Relaxed structures from a DFT study of interstitial O in amorphous Ga-Zn oxide (Ga:Zn = 1:2)

They can include metastable forms and reference structures, such as a clean host or a free molecule. Learned potentials proposed many of the starting structures, and made any amorphous part.

A periodic cell (Ga24O85Zn48), relaxed in r2SCAN:
157
Lattice="12.6149 0 0 0 12.6149 0 0 0 12.6149" pbc="T T T"
Zn 6.198 1.242 0.203
Ga 1.262 7.246 0.162
Zn 4.073 5.802 0.267
O 11.264 0.519 0.58
O 4.578 12.553 0.637
Zn 11.991 2.371 0.841
O 1.003 3.4 0.898
Zn 6.553 4.022 0.878
Zn 10.554 6.854 0.943
O 1.441 12.553 0.893
O 8.538 4.336 0.995
O 12.323 7.727 0.994
O 8.329 0.781 1.059
O 9.092 8.113 1.098
O 4.453 9.232 1.193
O 5.549 5.502 1.372
O 2.515 6.661 1.363
Ga 8.125 11.552 1.511
Ga 3.052 0.208 1.65
Zn 5.013 10.884 1.78
Zn 12.444 12.564 1.932
O 6.29 2.309 2.101
Zn 3.321 8.309 2.334
O 3.192 1.884 2.497
O 6.616 11.431 2.547
Ga 1.584 2.84 2.56
O 9.39 10.744 2.557
O 12.598 1.903 2.738
Zn 8.712 5.088 2.734
Ga 0.035 8.297 2.71
Ga 9.375 8.873 2.716
O 10.334 6.125 2.787
Zn 8.094 1.938 2.886
O 1.627 9.114 2.917
O 3.179 11.566 2.998
Zn 5.21 5.611 3.208
Zn 2.136 6.017 3.196
Ga 4.893 2.231 3.289
O 11.132 8.99 3.392
O 1.694 4.257 3.712
O 3.806 6.92 3.686
O 12.525 11.851 3.704
O 7.151 5.738 3.813
Zn 10.845 10.911 3.816
O 0.393 6.853 3.917
Zn 1.551 10.735 3.914
O 8.922 3.506 4.019
O 4.706 3.886 4.074
O 8.541 0.659 4.221
Ga 11.361 6.023 4.258
O 8.456 8.537 4.324
Zn 6.97 12.188 4.255
O 5.261 0.763 4.462
Zn 12.367 1.025 4.477
Zn 3.886 11.972 4.738
Ga 7.25 7.265 4.822
O 11.645 4.31 4.954
Zn 3.826 8.048 5.243
Ga 10.198 3.177 5.341
Ga 0.833 3.905 5.303
O 1.082 2.09 5.356
Zn 7.689 4.449 5.41
O 3.807 10.043 5.393
O 5.781 8.016 5.622
O 10.695 6.998 5.743
Zn 0.809 7.952 5.654
O 10.349 10.99 5.736
Zn 9.437 0.198 5.838
O 10.972 1.536 5.759
O 0.736 9.906 5.75
O 7.223 11.063 5.83
Ga 4.766 3.851 5.913
Zn 8.726 9.797 5.861
Zn 5.65 9.947 6.04
O 6.47 3.102 6.154
O 2.658 12.382 6.175
Zn 5.375 1.258 6.35
O 7.588 6.229 6.407
O 3.801 2.433 6.487
O 12 6.839 6.471
O 2.455 7.417 6.455
Ga 2.267 1.475 6.644
O 4.481 5.439 6.721
Ga 11.892 10.55 6.74
O 9.232 3.756 6.831
O 1.447 4.618 6.834
Zn 2.407 10.559 6.823
Zn 9.171 6.997 7.157
Ga 2.757 5.834 7.291
Zn 5.839 6.721 7.266
Zn 7.846 2.438 7.414
O 8.51 0.549 7.535
Zn 12.05 1.394 7.508
O 8.67 8.858 7.617
O 12.601 12.048 7.595
Zn 7.068 11.676 7.833
O 5.607 0.33 7.925
O 5.741 10.152 7.956
O 1.261 1.935 8.12
O 11.365 9.385 8.079
Zn 11.69 7.426 8.275
O 2.663 9.671 8.486
Zn 10.098 4.254 8.605
O 10.649 2.04 8.741
Zn 1.126 3.938 8.742
O 10.068 6.321 8.679
O 5.355 7.747 8.808
Ga 4.414 9.401 8.927
Zn 7.096 8.909 8.955
Ga 9.684 9.872 8.992
Ga 9.501 0.66 9.124
O 2.641 5.404 9.097
O 10.368 11.627 9.087
O 7.105 2.378 9.165
Ga 5.584 1.346 9.446
O 11.892 4.306 9.394
O 7.954 10.67 9.389
Ga 12.158 11.833 9.397
O 4.057 2.307 9.623
Zn 2.309 1.473 9.835
O 5.874 4.985 9.845
O 0.189 7.356 9.803
Zn 4.109 4.205 10.082
Zn 11.862 2.53 10.342
Zn 2.241 6.903 10.302
Zn 2.162 10.291 10.283
Ga 7.081 3.736 10.378
O 8.791 4.454 10.37
Zn 9.23 6.812 10.353
O 12.381 0.671 10.464
Zn 5.859 6.785 10.514
O 1.261 2.984 10.607
Zn 12.037 5.745 10.642
O 10.076 8.86 10.565
Zn 12.04 8.934 10.592
O 0.261 10.637 10.602
O 2.548 12.319 10.626
O 7.561 7.775 10.657
O 4.27 10.059 10.68
O 5.958 0.247 10.929
O 8.913 0.633 10.859
Zn 7.581 11.751 10.953
O 4.122 6.985 11.326
Zn 4.303 11.941 11.341
O 1.918 8.514 11.597
O 1.07 5.718 11.727
Zn 0.889 12.445 11.737
O 10.459 5.947 11.847
O 6.651 2.917 11.954
Ga 1.817 4.014 11.999
O 3.595 4.165 11.98
Zn 8.537 8.953 12.02
O 10.589 2.807 12.102
Ga 9.511 4.339 12.079
Zn 3.932 8.748 12.077
Ga 9.706 1.077 12.426
O 7.901 10.701 12.52

A periodic cell (Ga24O85Zn48), relaxed in HSE06:
157
Lattice="12.6149 0 0 0 12.6149 0 0 0 12.6149" pbc="T T T"
Zn 6.188 1.25 0.2
Ga 1.258 7.236 0.163
Zn 4.067 5.799 0.261
O 11.249 0.53 0.592
O 4.571 12.545 0.639
Zn 11.975 2.382 0.855
O 1.002 3.392 0.889
Zn 6.559 4.018 0.886
O 1.45 12.556 0.885
O 8.537 4.343 0.997
Zn 10.55 6.854 0.951
O 12.322 7.721 0.991
O 8.335 0.777 1.059
O 9.086 8.109 1.112
O 4.442 9.233 1.187
O 5.539 5.492 1.367
O 2.506 6.659 1.364
Ga 8.131 11.555 1.514
Ga 3.051 0.205 1.653
Zn 5.029 10.879 1.759
Zn 12.455 12.573 1.915
O 6.289 2.303 2.109
Zn 3.309 8.309 2.326
O 3.196 1.883 2.491
Ga 1.59 2.841 2.546
O 6.624 11.418 2.544
O 9.393 10.741 2.553
O 12.608 1.908 2.733
Zn 8.719 5.082 2.741
Ga 0.026 8.287 2.705
Ga 9.364 8.879 2.72
O 10.349 6.102 2.788
Zn 8.097 1.932 2.889
O 1.61 9.109 2.912
O 3.156 11.574 3.003
Zn 5.214 5.611 3.202
Zn 2.135 6.019 3.199
Ga 4.892 2.226 3.292
O 11.124 8.978 3.382
O 1.692 4.251 3.701
O 3.806 6.925 3.677
O 12.509 11.855 3.687
O 7.153 5.743 3.817
Zn 10.848 10.893 3.82
O 0.389 6.854 3.915
Zn 1.528 10.737 3.89
O 8.929 3.507 4.032
O 4.713 3.881 4.075
O 8.531 0.654 4.224
Ga 11.369 6.015 4.258
O 8.449 8.537 4.325
Zn 6.966 12.18 4.254
O 5.255 0.76 4.463
Zn 12.364 1.031 4.464
Zn 3.875 11.971 4.733
Ga 7.253 7.262 4.824
O 11.653 4.307 4.956
Zn 3.833 8.044 5.239
Ga 0.839 3.895 5.292
O 1.082 2.084 5.351
Ga 10.204 3.184 5.351
Zn 7.693 4.446 5.416
O 3.825 10.043 5.39
O 5.785 8.004 5.626
O 10.972 1.541 5.749
Zn 0.81 7.956 5.652
O 10.354 10.989 5.737
Zn 9.439 0.202 5.835
O 10.717 6.972 5.755
O 0.729 9.912 5.754
O 7.221 11.056 5.829
Ga 4.767 3.852 5.91
Zn 8.728 9.799 5.866
Zn 5.657 9.929 6.058
O 6.467 3.109 6.161
O 2.676 12.388 6.19
Zn 5.358 1.268 6.352
O 7.596 6.232 6.404
O 2.456 7.406 6.442
O 3.793 2.442 6.478
O 11.986 6.87 6.476
Ga 2.266 1.477 6.638
O 4.476 5.431 6.722
Ga 11.89 10.553 6.747
O 9.239 3.753 6.838
O 1.45 4.612 6.817
Zn 2.418 10.553 6.806
Zn 9.173 7.002 7.159
Ga 2.751 5.828 7.281
Zn 5.836 6.709 7.263
Zn 7.844 2.439 7.421
O 8.523 0.555 7.539
Zn 12.049 1.389 7.505
O 8.68 8.863 7.625
O 12.588 12.047 7.605
Zn 7.072 11.68 7.826
O 5.626 0.346 7.924
O 5.746 10.157 7.967
O 1.263 1.937 8.109
O 11.361 9.397 8.084
Zn 11.678 7.441 8.29
O 2.684 9.666 8.472
Zn 10.093 4.266 8.619
O 10.658 2.029 8.744
Zn 1.119 3.941 8.732
O 10.059 6.329 8.686
O 5.378 7.757 8.803
Ga 4.426 9.399 8.929
Zn 7.108 8.92 8.964
Ga 9.688 9.877 9.003
Ga 9.509 0.656 9.125
O 2.631 5.408 9.083
O 10.371 11.627 9.102
O 7.103 2.387 9.17
Ga 5.593 1.347 9.448
O 11.89 4.305 9.396
O 7.963 10.681 9.387
Ga 12.155 11.836 9.405
O 4.068 2.304 9.618
Zn 2.316 1.482 9.823
O 0.173 7.358 9.818
O 5.875 4.985 9.856
Zn 4.109 4.202 10.083
Zn 2.172 10.304 10.249
Zn 11.866 2.524 10.337
Zn 2.233 6.893 10.307
Ga 7.078 3.738 10.383
O 8.786 4.448 10.381
Zn 9.239 6.832 10.365
O 12.386 0.666 10.473
Zn 5.858 6.788 10.509
O 1.26 2.983 10.6
Zn 12.031 5.743 10.646
O 10.08 8.87 10.574
Zn 12.045 8.941 10.616
O 0.276 10.638 10.592
O 2.557 12.324 10.613
O 7.563 7.782 10.668
O 4.262 10.057 10.676
O 5.959 0.248 10.929
O 8.923 0.635 10.859
Zn 7.592 11.756 10.956
O 4.122 6.987 11.324
Zn 4.306 11.941 11.336
O 1.907 8.503 11.604
O 1.063 5.712 11.73
Zn 0.908 12.428 11.726
O 10.45 5.944 11.852
O 6.638 2.923 11.953
Ga 1.807 4.009 11.992
O 3.579 4.167 11.974
Zn 8.523 8.955 12.039
O 10.579 2.812 12.113
Ga 9.506 4.341 12.082
Zn 3.912 8.748 12.072
Ga 9.705 1.081 12.426
O 7.899 10.708 12.526

A periodic cell (Ga24O85Zn48, charge -1, net moment 1 μB), relaxed in r2SCAN:
157
Lattice="12.6149 0 0 0 12.6149 0 0 0 12.6149" pbc="T T T"
Ga 1.247 7.272 0.147
Zn 6.247 1.25 0.23
Zn 4.076 5.798 0.294
O 11.267 0.545 0.596
O 4.593 12.557 0.653
Zn 11.983 2.402 0.87
O 0.998 3.431 0.911
Zn 6.621 4.048 0.932
O 1.452 12.558 0.899
O 8.328 0.782 1.04
O 8.589 4.377 1.047
Zn 10.597 6.812 0.991
O 12.323 7.785 0.969
O 9.119 8.087 1.104
O 4.406 9.256 1.185
O 2.503 6.673 1.345
O 5.552 5.493 1.395
Ga 8.156 11.554 1.503
Ga 3.064 0.209 1.665
Zn 5.048 10.875 1.761
Zn 12.449 12.569 1.934
O 6.32 2.31 2.122
Zn 3.282 8.325 2.339
O 3.214 1.896 2.493
O 9.464 10.745 2.484
O 6.642 11.427 2.533
Ga 1.604 2.855 2.561
O 0.01 1.908 2.743
Ga 0.007 8.268 2.717
Ga 9.358 8.876 2.718
Zn 8.866 5.12 2.817
O 10.534 6.053 2.789
Zn 8.11 1.956 2.932
O 1.585 9.149 2.875
O 3.168 11.578 3.018
Zn 5.279 5.66 3.241
Zn 2.123 6.02 3.188
Ga 4.911 2.246 3.298
O 11.103 8.942 3.455
O 1.753 4.242 3.739
O 3.81 6.928 3.666
O 12.507 11.859 3.705
O 7.224 5.757 3.839
Zn 10.846 10.885 3.827
O 0.43 6.856 3.893
Zn 1.537 10.744 3.905
O 8.928 3.484 4.051
O 4.752 3.906 4.075
O 8.57 0.604 4.188
O 8.287 8.7 4.243
Zn 6.97 12.176 4.25
O 5.272 0.765 4.463
Zn 12.353 1.036 4.478
Ga 11.325 6.147 4.495
Zn 3.901 11.966 4.747
Ga 7.367 7.251 4.904
O 11.657 4.315 4.984
Zn 3.858 8.036 5.234
Ga 0.822 3.907 5.297
O 1.066 2.084 5.383
Ga 10.219 3.213 5.373
O 9.767 6.603 5.401
O 3.826 10.04 5.394
Zn 7.713 4.472 5.453
Zn 0.826 7.97 5.619
O 5.809 8.011 5.614
O 0.758 9.936 5.745
O 10.351 10.98 5.747
Zn 9.436 0.201 5.836
O 10.963 1.538 5.765
O 7.22 11.089 5.846
Ga 4.78 3.861 5.914
Zn 8.715 9.795 5.851
Zn 5.678 9.923 6.029
O 6.472 3.088 6.161
O 11.944 6.926 6.231
O 2.696 12.391 6.199
Zn 5.373 1.262 6.357
O 3.802 2.443 6.477
O 7.427 6.167 6.521
O 2.465 7.441 6.457
Ga 2.274 1.479 6.651
O 4.429 5.435 6.714
Ga 11.901 10.54 6.745
O 1.415 4.619 6.844
Zn 2.423 10.557 6.814
O 9.227 3.734 6.87
Zn 9.102 6.911 7.189
Ga 2.715 5.841 7.283
Zn 5.746 6.744 7.285
Zn 7.834 2.435 7.432
O 8.507 0.55 7.537
Zn 12.06 1.397 7.494
O 8.662 8.837 7.604
O 12.605 12.05 7.592
Zn 7.06 11.679 7.835
O 5.604 0.339 7.941
O 5.744 10.148 7.952
O 1.273 1.928 8.136
Zn 11.712 7.321 8.056
O 11.385 9.356 8.078
O 2.667 9.698 8.492
Zn 10.087 4.244 8.624
O 10.667 2.016 8.748
Zn 1.119 3.931 8.746
O 10.087 6.308 8.682
O 5.322 7.762 8.842
Zn 7.093 8.901 8.95
Ga 4.413 9.424 8.936
Ga 9.678 9.852 8.961
Ga 9.51 0.642 9.115
O 2.641 5.395 9.094
O 10.372 11.608 9.062
O 7.106 2.382 9.19
O 11.887 4.289 9.397
O 7.954 10.669 9.379
Ga 12.159 11.839 9.393
Ga 5.589 1.349 9.465
O 4.064 2.312 9.646
O 0.192 7.31 9.636
Zn 2.316 1.482 9.851
O 5.875 4.984 9.877
Zn 4.106 4.217 10.097
Zn 2.235 6.897 10.275
Zn 2.163 10.3 10.291
Zn 11.858 2.525 10.353
Ga 7.089 3.741 10.405
O 8.801 4.448 10.39
Zn 9.268 6.849 10.352
Zn 12.052 8.911 10.371
O 12.367 0.66 10.485
Zn 5.872 6.789 10.531
O 10.081 8.855 10.536
O 1.253 2.981 10.623
Zn 12.018 5.779 10.591
O 0.258 10.619 10.568
O 2.553 12.329 10.646
O 7.571 7.779 10.653
O 4.275 10.076 10.693
O 5.973 0.252 10.948
O 8.934 0.616 10.855
Zn 7.592 11.739 10.952
O 4.139 6.973 11.348
Zn 4.311 11.953 11.362
O 1.919 8.492 11.532
O 1.043 5.746 11.701
Zn 0.89 12.45 11.746
O 10.474 5.966 11.844
O 6.69 2.938 11.996
Ga 1.791 4.045 11.999
O 3.571 4.178 11.987
Zn 8.578 8.942 12.034
O 10.591 2.821 12.112
Ga 9.521 4.366 12.102
Zn 3.931 8.738 12.065
Ga 9.713 1.09 12.422
O 7.907 10.687 12.517

A periodic cell (Ga24O85Zn48, charge -1, net moment 1 μB), relaxed in HSE06:
157
Lattice="12.6149 0 0 0 12.6149 0 0 0 12.6149" pbc="T T T"
Ga 1.246 7.259 0.147
Zn 6.239 1.255 0.225
Zn 4.068 5.793 0.279
O 11.242 0.553 0.619
O 4.58 12.551 0.65
Zn 11.966 2.406 0.88
O 0.997 3.417 0.9
Zn 6.621 4.043 0.932
O 1.455 12.568 0.885
O 8.322 0.776 1.037
O 8.586 4.377 1.044
Zn 10.592 6.81 1.007
O 12.323 7.766 0.968
O 9.112 8.083 1.118
O 4.415 9.247 1.18
O 2.498 6.668 1.344
O 5.542 5.485 1.381
Ga 8.147 11.555 1.507
Ga 3.058 0.213 1.66
Zn 5.045 10.874 1.747
Zn 12.462 12.579 1.921
O 6.313 2.309 2.129
Zn 3.278 8.322 2.323
O 3.21 1.897 2.488
Ga 1.603 2.859 2.549
O 9.436 10.743 2.502
O 6.635 11.421 2.533
O 0.016 1.912 2.739
Ga 0.007 8.27 2.705
Ga 9.352 8.879 2.722
Zn 8.866 5.111 2.812
O 10.528 6.05 2.815
O 1.579 9.154 2.848
Zn 8.104 1.952 2.935
O 3.146 11.591 3.014
Zn 5.265 5.645 3.222
Zn 2.119 6.026 3.19
Ga 4.905 2.24 3.299
O 11.106 8.96 3.415
O 1.738 4.243 3.725
O 3.81 6.933 3.658
O 12.497 11.864 3.692
O 7.214 5.757 3.833
Zn 10.846 10.882 3.822
O 0.433 6.874 3.891
Zn 1.516 10.737 3.887
O 8.931 3.49 4.059
O 4.747 3.896 4.079
O 8.551 0.614 4.201
O 8.287 8.669 4.245
Zn 6.968 12.165 4.251
O 5.264 0.763 4.463
Zn 12.354 1.04 4.468
Ga 11.365 6.142 4.498
Zn 3.88 11.973 4.738
Ga 7.311 7.258 4.877
O 11.659 4.309 4.984
Zn 3.852 8.04 5.227
Ga 0.826 3.902 5.291
O 1.067 2.083 5.377
Ga 10.221 3.21 5.376
Zn 7.704 4.466 5.444
O 3.833 10.048 5.385
O 9.94 6.817 5.457
O 5.792 8.006 5.626
Zn 0.831 7.96 5.654
O 0.749 9.93 5.749
O 10.352 10.974 5.742
Zn 9.438 0.196 5.835
O 10.962 1.539 5.755
O 7.221 11.073 5.843
Ga 4.777 3.855 5.914
Zn 8.72 9.779 5.851
Zn 5.671 9.92 6.051
O 6.471 3.094 6.166
O 2.698 12.398 6.207
O 12.023 6.838 6.288
Zn 5.363 1.268 6.356
O 3.798 2.442 6.471
O 7.47 6.192 6.479
O 2.489 7.427 6.459
Ga 2.27 1.484 6.644
O 4.447 5.42 6.729
Ga 11.895 10.534 6.748
O 1.458 4.588 6.828
Zn 2.426 10.556 6.801
O 9.234 3.742 6.866
Zn 9.111 6.942 7.194
Ga 2.729 5.83 7.278
Zn 5.77 6.726 7.28
Zn 7.84 2.439 7.435
O 8.52 0.555 7.539
Zn 12.057 1.384 7.492
O 8.655 8.854 7.622
O 12.591 12.04 7.599
Zn 7.067 11.68 7.827
O 5.626 0.352 7.937
O 5.739 10.159 7.965
O 1.272 1.922 8.127
Zn 11.711 7.327 8.08
O 11.374 9.356 8.075
O 2.682 9.69 8.479
Zn 10.085 4.265 8.631
O 10.672 2.004 8.746
Zn 1.116 3.932 8.735
O 10.07 6.315 8.695
O 5.354 7.769 8.831
Ga 4.419 9.415 8.936
Zn 7.098 8.919 8.969
Ga 9.677 9.855 8.971
Ga 9.516 0.637 9.117
O 2.634 5.397 9.086
O 10.373 11.604 9.071
O 7.106 2.391 9.19
O 11.887 4.288 9.395
O 7.958 10.685 9.382
Ga 12.154 11.837 9.398
Ga 5.599 1.35 9.462
O 4.076 2.31 9.636
O 0.176 7.319 9.677
Zn 2.327 1.487 9.838
O 5.878 4.982 9.882
Zn 4.108 4.214 10.095
Zn 11.861 2.516 10.343
Zn 2.217 6.89 10.28
Zn 2.17 10.3 10.265
Ga 7.088 3.741 10.407
O 8.796 4.44 10.399
Zn 9.272 6.866 10.367
Zn 12.041 8.917 10.412
O 12.358 0.649 10.494
Zn 5.871 6.79 10.525
O 10.074 8.868 10.547
O 1.252 2.975 10.614
Zn 12.013 5.771 10.601
O 0.269 10.619 10.561
O 2.558 12.329 10.629
O 7.57 7.784 10.671
O 4.267 10.071 10.686
O 5.97 0.254 10.945
O 8.942 0.617 10.855
Zn 7.598 11.746 10.959
O 4.136 6.975 11.339
Zn 4.312 11.95 11.353
O 1.915 8.487 11.549
O 1.041 5.734 11.708
Zn 0.905 12.427 11.729
O 10.466 5.96 11.855
O 6.676 2.941 11.991
Ga 1.784 4.033 11.991
O 3.557 4.174 11.979
O 10.581 2.821 12.12
Ga 9.518 4.364 12.102
Zn 3.92 8.736 12.061
Zn 8.554 8.941 12.055
Ga 9.708 1.091 12.424
O 7.899 10.692 12.526

A periodic cell (Ga24O85Zn48, charge -1, net moment 1 μB), relaxed in HSE06:
157
Lattice="12.6149 0 0 0 12.6149 0 0 0 12.6149" pbc="T T T"
Ga 1.247 7.26 0.149
Zn 6.255 1.262 0.235
Zn 4.073 5.793 0.283
O 11.239 0.558 0.623
O 4.583 12.55 0.662
Zn 11.967 2.409 0.882
O 0.991 3.43 0.907
O 1.452 12.573 0.887
O 8.323 0.764 1.048
Zn 6.649 4.056 0.953
Zn 10.595 6.817 1.016
O 12.33 7.75 0.99
O 8.615 4.422 1.07
O 9.116 8.085 1.12
O 4.401 9.25 1.179
O 2.502 6.666 1.342
O 5.545 5.483 1.384
Ga 8.153 11.538 1.515
Ga 3.055 0.206 1.667
Zn 5.048 10.869 1.746
Zn 12.46 12.58 1.923
O 6.319 2.306 2.134
Zn 3.274 8.321 2.332
O 3.208 1.892 2.489
O 9.434 10.724 2.52
O 6.64 11.4 2.54
Ga 1.604 2.858 2.551
O 0.012 1.919 2.746
Ga 0.02 8.24 2.731
Ga 9.378 8.857 2.733
Zn 8.111 1.944 2.938
Zn 8.869 5.14 2.855
O 10.491 6.171 2.895
O 1.579 9.149 2.861
O 3.135 11.585 3.02
Zn 5.256 5.647 3.227
Zn 2.123 6.016 3.191
Ga 4.904 2.232 3.299
O 11.125 8.955 3.438
O 1.734 4.233 3.737
O 3.809 6.932 3.662
O 12.49 11.873 3.693
Zn 10.849 10.878 3.832
O 7.166 5.708 3.855
O 0.454 6.84 3.898
Zn 1.503 10.737 3.893
O 8.937 3.48 4.048
O 4.731 3.884 4.078
O 8.555 0.604 4.203
O 8.38 8.612 4.303
Zn 6.965 12.168 4.252
O 5.262 0.754 4.465
Zn 12.347 1.044 4.471
Ga 11.324 6.217 4.588
Zn 3.89 11.95 4.736
Ga 7.397 7.172 4.935
O 11.629 4.374 5.048
Zn 3.895 8.024 5.235
Ga 0.802 3.923 5.293
O 9.449 6.463 5.317
O 1.032 2.101 5.405
Ga 10.213 3.219 5.377
Zn 7.669 4.425 5.439
O 3.873 10.037 5.395
Zn 0.856 7.962 5.646
O 5.852 7.975 5.632
Zn 9.44 0.201 5.842
O 10.954 1.552 5.756
O 0.779 9.959 5.752
O 10.366 10.982 5.755
O 7.232 11.074 5.846
Ga 4.763 3.846 5.911
Zn 8.733 9.801 5.861
O 11.817 7.159 6.141
Zn 5.711 9.884 6.053
O 6.447 3.061 6.168
O 2.71 12.402 6.205
Zn 5.329 1.251 6.365
O 3.776 2.444 6.48
O 2.506 7.444 6.467
Ga 2.254 1.479 6.647
O 7.403 6.1 6.585
O 4.417 5.409 6.721
O 1.386 4.651 6.833
Ga 11.917 10.54 6.75
Zn 2.451 10.552 6.794
O 9.22 3.737 6.865
Zn 9.046 6.93 7.23
Ga 2.71 5.838 7.279
Zn 5.725 6.713 7.308
Zn 7.824 2.434 7.439
O 8.517 0.557 7.545
Zn 12.052 1.402 7.493
O 8.675 8.84 7.618
O 12.585 12.063 7.6
Zn 7.067 11.681 7.831
O 5.625 0.351 7.951
Zn 11.704 7.338 8.01
O 5.758 10.149 7.968
O 1.271 1.936 8.136
O 11.397 9.394 8.109
O 2.694 9.706 8.481
Zn 10.082 4.242 8.634
Zn 1.111 3.938 8.741
O 10.083 6.302 8.663
O 10.663 2.018 8.751
O 5.342 7.773 8.849
Ga 4.427 9.425 8.943
Zn 7.104 8.912 8.976
Ga 9.688 9.863 8.981
Ga 9.512 0.648 9.125
O 2.636 5.389 9.085
O 10.367 11.619 9.088
O 7.111 2.397 9.203
O 11.883 4.285 9.403
O 7.966 10.677 9.384
Ga 12.152 11.846 9.397
Ga 5.605 1.353 9.474
O 4.082 2.312 9.649
O 0.182 7.301 9.605
Zn 2.33 1.497 9.845
O 5.877 4.983 9.903
Zn 4.106 4.216 10.102
Zn 2.221 6.888 10.275
Zn 12.068 8.915 10.337
Zn 2.176 10.32 10.26
Zn 11.862 2.52 10.353
Ga 7.096 3.749 10.419
O 8.802 4.463 10.407
Zn 9.29 6.855 10.356
O 12.354 0.654 10.5
Zn 5.875 6.793 10.538
O 10.09 8.853 10.539
O 1.25 2.978 10.624
Zn 12.018 5.787 10.583
O 0.275 10.625 10.553
O 2.563 12.34 10.637
O 7.584 7.776 10.663
O 4.269 10.08 10.694
O 8.935 0.624 10.862
O 5.978 0.26 10.959
Zn 7.603 11.744 10.963
O 4.137 6.977 11.344
Zn 4.315 11.959 11.365
O 1.902 8.48 11.534
O 1.039 5.742 11.698
Zn 0.904 12.431 11.73
O 10.483 5.967 11.861
O 6.729 2.949 12.014
Ga 1.779 4.042 11.997
O 3.553 4.175 11.985
Zn 8.578 8.938 12.047
O 10.573 2.825 12.129
Ga 9.524 4.377 12.113
Zn 3.907 8.738 12.059
Ga 9.704 1.093 12.431
O 7.917 10.687 12.525

A periodic cell (Ga24O85Zn48, charge -2), relaxed in r2SCAN:
157
Lattice="12.6149 0 0 0 12.6149 0 0 0 12.6149" pbc="T T T"
Ga 1.239 7.28 0.149
Zn 6.269 1.248 0.25
Zn 4.069 5.794 0.3
O 11.26 0.549 0.592
O 4.59 12.558 0.666
Zn 11.975 2.407 0.876
O 0.993 3.431 0.915
O 1.443 12.556 0.907
O 8.318 0.774 1.038
Zn 6.643 4.058 0.963
Zn 10.587 6.812 1.002
O 12.317 7.78 0.976
O 8.605 4.413 1.075
O 9.117 8.105 1.085
O 4.389 9.258 1.185
O 2.495 6.673 1.342
O 5.532 5.475 1.405
Ga 8.157 11.546 1.496
Ga 3.056 0.202 1.675
Zn 5.039 10.869 1.774
Zn 12.435 12.573 1.938
O 6.325 2.302 2.139
Zn 3.262 8.329 2.346
O 3.202 1.888 2.503
O 9.481 10.749 2.459
O 6.644 11.415 2.53
Ga 1.598 2.861 2.571
O 0 1.915 2.747
Ga 0.001 8.234 2.739
Ga 9.36 8.875 2.71
O 10.505 6.142 2.827
O 1.563 9.166 2.837
Zn 8.865 5.142 2.882
Zn 8.108 1.961 2.974
O 3.165 11.566 3.022
Zn 2.093 6.037 3.197
Ga 4.907 2.241 3.305
Zn 5.274 5.677 3.261
O 11.102 8.952 3.454
O 1.731 4.251 3.74
O 3.792 6.935 3.666
O 12.498 11.873 3.71
Zn 10.839 10.886 3.83
O 7.157 5.7 3.858
O 0.424 6.847 3.915
Zn 1.517 10.734 3.907
O 8.947 3.455 4.045
O 4.711 3.894 4.072
O 8.585 0.57 4.182
O 8.307 8.708 4.236
Zn 6.977 12.156 4.251
O 5.278 0.75 4.463
Zn 12.355 1.046 4.487
Ga 11.158 6.286 4.62
Zn 3.923 11.938 4.747
Ga 7.561 7.141 4.955
O 11.611 4.411 5.061
Zn 3.938 8.009 5.249
Ga 0.773 3.968 5.292
O 9.396 6.343 5.279
O 1.04 2.134 5.393
Ga 10.222 3.236 5.383
O 3.892 10.032 5.404
Zn 7.762 4.508 5.511
Zn 0.86 7.932 5.633
O 5.909 7.959 5.589
O 0.8 9.949 5.74
Zn 9.445 0.199 5.842
O 10.962 1.55 5.769
Zn 8.746 9.773 5.843
O 10.374 10.979 5.758
Ga 4.8 3.858 5.906
O 7.256 11.086 5.851
Zn 5.761 9.853 6.006
O 6.482 3.059 6.137
O 11.8 7.206 6.159
O 2.685 12.404 6.168
Zn 5.371 1.255 6.358
O 3.809 2.444 6.488
O 2.52 7.464 6.476
Ga 2.269 1.497 6.628
O 4.416 5.418 6.713
O 7.373 6.091 6.689
Ga 11.936 10.529 6.738
O 1.38 4.666 6.847
Zn 2.458 10.554 6.789
O 9.233 3.697 6.902
Zn 9.142 6.835 7.144
Ga 2.719 5.846 7.284
Zn 5.719 6.754 7.289
Zn 7.819 2.428 7.434
O 8.509 0.547 7.543
Zn 12.063 1.405 7.492
O 8.709 8.81 7.596
O 12.6 12.063 7.591
Zn 7.065 11.669 7.827
O 5.603 0.327 7.946
O 5.772 10.121 7.936
Zn 11.727 7.342 8.016
O 1.282 1.939 8.13
O 11.433 9.409 8.132
O 2.686 9.74 8.491
Zn 10.087 4.237 8.637
Zn 1.115 3.938 8.742
O 10.113 6.297 8.678
O 10.677 2.012 8.761
O 5.289 7.762 8.854
Zn 7.114 8.87 8.916
Ga 4.427 9.437 8.934
Ga 9.689 9.853 8.954
Ga 9.511 0.648 9.12
O 2.643 5.385 9.097
O 10.366 11.617 9.097
O 7.094 2.384 9.197
O 11.888 4.283 9.409
O 7.959 10.655 9.371
Ga 12.159 11.835 9.388
Ga 5.584 1.341 9.467
O 0.203 7.306 9.61
O 4.06 2.302 9.658
Zn 2.305 1.478 9.85
O 5.864 4.973 9.922
Zn 4.096 4.208 10.105
Zn 2.235 6.891 10.277
Zn 9.272 6.851 10.33
Zn 12.064 8.916 10.329
Zn 2.17 10.307 10.291
Zn 11.863 2.522 10.363
Ga 7.09 3.736 10.423
O 8.801 4.445 10.401
O 12.387 0.659 10.48
Zn 5.867 6.791 10.527
O 10.087 8.851 10.529
O 1.253 2.982 10.626
Zn 12.008 5.796 10.575
O 7.573 7.774 10.633
O 0.265 10.626 10.577
O 4.286 10.082 10.697
O 2.56 12.332 10.659
O 8.922 0.629 10.857
Zn 7.594 11.735 10.938
O 5.976 0.253 10.956
O 4.134 6.971 11.354
Zn 4.316 11.955 11.377
O 1.917 8.495 11.527
O 1.034 5.753 11.697
O 10.474 5.974 11.844
Zn 0.888 12.434 11.752
O 6.724 2.938 12.026
Ga 1.778 4.052 12.002
O 3.558 4.174 11.993
Zn 8.59 8.946 12.014
O 10.582 2.827 12.123
Ga 9.517 4.381 12.119
Zn 3.927 8.736 12.063
Ga 9.702 1.098 12.426
O 7.902 10.686 12.506
